Relaxed structures: Sc3C2F

One point defect at a time was put into Sc3C2F: C vacancy; F vacancy; Sc vacancy (6-fold site). The perfect cell has 24 atoms. Its lattice was held, and the atoms relaxed.

A neutral C vacancy in Sc3C2F (P-3m1), 24-atom cell, spin-polarized, relaxed in r2SCAN (VASP):
{"group": "P3m1", "cell": {"a": 6.674, "c": 8.232}, "sites": [["C", "1b", "1/3", "2/3", 0.3224], ["C", "3d", 0.3328, 0.1664, 0.3271], ["C", "3d", 0.5005, 0.001, 0.6791], ["F", "1c", "2/3", "1/3", 0.9979], ["F", "3d", 0.1561, 0.3122, 0.9952], ["Sc", "1a", 0, 0, 0.1981], ["Sc", "1b", "1/3", "2/3", 0.8042], ["Sc", "1c", "2/3", "1/3", 0.5008], ["Sc", "3d", 0.1718, 0.3436, 0.4941], ["Sc", "3d", 0.3443, 0.1721, 0.8077], ["Sc", "3d", 0.5016, 0.0031, 0.1972]]}

A neutral C vacancy in Sc3C2F (P-3m1), 24-atom cell, spin-polarized, relaxed in PBEsol (VASP):
{"group": "P3m1", "cell": {"a": 6.608, "c": 8.182}, "sites": [["C", "1c", "2/3", "1/3", 0.3253], ["C", "3d", 0.1671, 0.3343, 0.3279], ["C", "3d", 0.3324, 0.1662, 0.6775], ["F", "1a", 0, 0, 0.9941], ["F", "3d", 0.0095, 0.5048, 0.9962], ["Sc", "1a", 0, 0, 0.5], ["Sc", "1b", "1/3", "2/3", 0.1977], ["Sc", "1c", "2/3", "1/3", 0.8059], ["Sc", "3d", 0.1606, 0.3212, 0.8074], ["Sc", "3d", 0.3317, 0.1658, 0.1971], ["Sc", "3d", 0.5047, 0.0094, 0.4944]]}

A neutral F vacancy in Sc3C2F (P-3m1), 24-atom cell, spin-polarized, relaxed in r2SCAN (VASP):
{"group": "P-3m1", "cell": {"a": 6.674, "c": 8.232}, "sites": [["C", "2d", "1/3", "2/3", 0.6753], ["C", "6i", 0.1666, 0.3332, 0.3224], ["F", "3e", 0, 0.5, 0], ["Sc", "1b", 0, 0, 0.5], ["Sc", "2d", "1/3", "2/3", 0.1953], ["Sc", "3f", 0, 0.5, 0.5], ["Sc", "6i", 0.1678, 0.3356, 0.8036]]}

A neutral F vacancy in Sc3C2F (P-3m1), 24-atom cell, spin-polarized, relaxed in PBEsol (VASP):
{"group": "P-3m1", "cell": {"a": 6.608, "c": 8.182}, "sites": [["C", "2d", "1/3", "2/3", 0.6754], ["C", "6i", 0.1666, 0.3331, 0.3238], ["F", "3e", 0, 0.5, 0], ["Sc", "1b", 0, 0, 0.5], ["Sc", "2d", "1/3", "2/3", 0.195], ["Sc", "3f", 0, 0.5, 0.5], ["Sc", "6i", 0.1674, 0.3347, 0.8048]]}

A neutral Sc vacancy (6-fold site) in Sc3C2F (P-3m1), 24-atom cell, spin-polarized, relaxed in r2SCAN (VASP):
{"group": "P-3m1", "cell": {"a": 6.674, "c": 8.232}, "sites": [["C", "2d", "1/3", "2/3", 0.675], ["C", "6i", 0.173, 0.346, 0.3183], ["F", "1a", 0, 0, 0], ["F", "3e", 0, 0.5, 0], ["Sc", "2d", "1/3", "2/3", 0.1877], ["Sc", "3f", 0, 0.5, 0.5], ["Sc", "6i", 0.1654, 0.3309, 0.7984]]}

A neutral Sc vacancy (6-fold site) in Sc3C2F (P-3m1), 24-atom cell, spin-polarized, relaxed in PBEsol (VASP):
{"group": "P-3m1", "cell": {"a": 6.608, "c": 8.182}, "sites": [["C", "2d", "1/3", "2/3", 0.6731], ["C", "6i", 0.1734, 0.3468, 0.3204], ["F", "1a", 0, 0, 0], ["F", "3e", 0, 0.5, 0], ["Sc", "2d", "1/3", "2/3", 0.186], ["Sc", "3f", 0, 0.5, 0.5], ["Sc", "6i", 0.1647, 0.3293, 0.7977]]}
